Relaxed surfaces of Ni7Pt25 (R-3m)

Miller indices refer to the conventional cell with roughly a = 5.5 Å, c = 53.6 Å. A slab's termination, or an adsorbate's site, needn't be the most stable one. Unless it was free, the lattice is the bulk crystal's, which may come from another functional.

A (0001) slab (Ni7Pt25, net moment 13.5 μB), relaxed in r2SCAN with the first 16 atoms held:
32
Lattice="5.4841 0 0 -2.742 4.7494 0 0 0 29.7055" pbc="T T F"
Pt 1.371 0.791 11.21
Pt 4.113 0.791 11.21
Pt 0 3.166 11.199
Pt 2.742 3.167 11.21
Pt 0 0 13.62
Pt 2.742 0.001 13.594
Pt 1.372 2.374 13.594
Pt 4.112 2.374 13.594
Pt 0 1.57 15.964
Pt 2.742 1.583 16.019
Pt -1.382 3.964 15.964
Pt 1.382 3.964 15.964
Ni 1.371 0.792 18.095
Ni 4.113 0.792 18.095
Pt 0 3.166 18.095
Ni 2.742 3.166 18.095
Pt 0 0 7.137
Pt 2.742 0 7.138
Pt -1.371 2.375 7.138
Pt 1.371 2.375 7.138
Ni 0 1.579 9.177
Ni 2.742 1.583 9.174
Ni -1.374 3.96 9.177
Ni 1.374 3.96 9.177
Pt 0 0 20.153
Pt 2.742 0.011 20.21
Pt 1.38 2.369 20.21
Pt 4.104 2.369 20.21
Pt 2.742 1.583 22.54
Pt 0 1.578 22.593
Pt -1.376 3.961 22.593
Pt 1.376 3.961 22.593

A (0001) slab with H2O added as an adsorbate (H2Ni7OPt25, net moment 13.8 μB), relaxed in r2SCAN with the first 24 atoms held:
35
Lattice="5.4841 0 0 -2.742 4.7494 0 0 0 29.7055" pbc="T T F"
Pt 0 0 5.887
Pt 2.742 0 5.888
Pt -1.371 2.375 5.888
Pt 1.371 2.375 5.888
Ni 0 1.579 7.927
Ni 2.742 1.583 7.924
Ni -1.374 3.96 7.927
Ni 1.374 3.96 7.927
Pt 0 3.166 9.949
Pt 1.371 0.791 9.96
Pt 4.113 0.791 9.96
Pt 2.742 3.167 9.96
Pt 2.742 0.001 12.344
Pt 1.372 2.374 12.344
Pt 4.112 2.374 12.344
Pt 0 0 12.37
Pt 0 1.57 14.714
Pt -1.382 3.964 14.714
Pt 1.382 3.964 14.714
Pt 2.742 1.583 14.769
Ni 1.371 0.792 16.845
Ni 4.113 0.792 16.845
Pt 0 3.166 16.845
Ni 2.742 3.166 16.845
Pt 0.005 0.002 18.903
Pt 2.746 0.017 18.958
Pt 1.387 2.37 18.958
Pt 4.101 2.368 18.96
Pt 0.024 1.589 21.344
Pt 2.773 1.599 21.314
Pt -1.352 3.972 21.345
Pt 1.402 3.974 21.345
H 2.384 0.534 23.823
O 2.562 1.485 23.843
H 1.682 1.885 23.821

A (0001) slab with H2O added as an adsorbate (H2Ni7OPt25, net moment 13.7 μB), relaxed in r2SCAN with the first 24 atoms held:
35
Lattice="5.4841 0 0 -2.742 4.7494 0 0 0 29.7055" pbc="T T F"
Pt 0 1.578 5.863
Pt 2.742 1.583 5.916
Pt -1.376 3.961 5.863
Pt 1.376 3.961 5.863
Pt 2.742 0.011 8.246
Pt 1.38 2.369 8.246
Pt 4.104 2.369 8.246
Pt 0 0 8.303
Ni 1.371 0.792 10.361
Ni 4.113 0.792 10.361
Pt 0 3.166 10.361
Ni 2.742 3.166 10.361
Pt 2.742 1.583 12.437
Pt 0 1.57 12.491
Pt -1.382 3.964 12.491
Pt 1.382 3.964 12.491
Pt 0 0 14.836
Pt 2.742 0.001 14.862
Pt 1.372 2.374 14.862
Pt 4.112 2.374 14.862
Pt 1.371 0.791 17.246
Pt 4.113 0.791 17.246
Pt 2.742 3.167 17.246
Pt 0 3.166 17.256
Ni 0 1.562 19.277
Ni 2.742 1.585 19.271
Ni -1.391 3.971 19.279
Ni 1.391 3.971 19.279
Pt 0 0.011 21.348
Pt 2.742 0.004 21.325
Pt -1.371 2.378 21.323
Pt 1.371 2.378 21.323
H -1.982 3.912 23.937
H 1.982 3.912 23.937
O 2.742 4.504 24.004

A (0001) slab with NH3 added as an adsorbate (H3NNi7Pt25, net moment 14 μB), relaxed in r2SCAN with the first 24 atoms held:
36
Lattice="5.4841 0 0 -2.742 4.7494 0 0 0 29.7055" pbc="T T F"
Pt 0 0 5.887
Pt 2.742 0 5.888
Pt -1.371 2.375 5.888
Pt 1.371 2.375 5.888
Ni 0 1.579 7.927
Ni 2.742 1.583 7.924
Ni -1.374 3.96 7.927
Ni 1.374 3.96 7.927
Pt 0 3.166 9.949
Pt 1.371 0.791 9.96
Pt 4.113 0.791 9.96
Pt 2.742 3.167 9.96
Pt 2.742 0.001 12.344
Pt 1.372 2.374 12.344
Pt 4.112 2.374 12.344
Pt 0 0 12.37
Pt 0 1.57 14.714
Pt -1.382 3.964 14.714
Pt 1.382 3.964 14.714
Pt 2.742 1.583 14.769
Ni 1.371 0.792 16.845
Ni 4.113 0.792 16.845
Pt 0 3.166 16.845
Ni 2.742 3.166 16.845
Pt -2.738 4.747 18.91
Pt 2.755 0.004 18.978
Pt 1.395 2.361 18.965
Pt 4.116 2.362 18.978
Pt 2.804 1.546 21.316
Pt 0.067 1.54 21.37
Pt -1.296 3.913 21.354
Pt 1.443 3.92 21.37
N -1.328 3.947 23.478
H 0.89 0.022 23.751
H -1.781 3.098 23.795
H -0.364 3.993 23.791
